Relaxed crystal structures

Zr2TiGaC2 (P63/mmc), relaxed in r2SCAN:
{"group": "P6_3/mmc", "cell": {"a": 3.261, "c": 19.089}, "sites": [["Ti", "2a", 0, 0, 0], ["Zr", "4f", "1/3", "2/3", 0.1289], ["Ga", "2b", 0, 0, 0.25], ["C", "4f", "1/3", "2/3", 0.5656]]}

Nb2MoGaC2 (P63/mmc), relaxed in r2SCAN:
{"group": "P6_3/mmc", "cell": {"a": 3.098, "c": 18.829}, "sites": [["Mo", "2a", 0, 0, 0], ["Nb", "4f", "1/3", "2/3", 0.1325], ["Ga", "2b", 0, 0, 0.25], ["C", "4f", "1/3", "2/3", 0.5678]]}
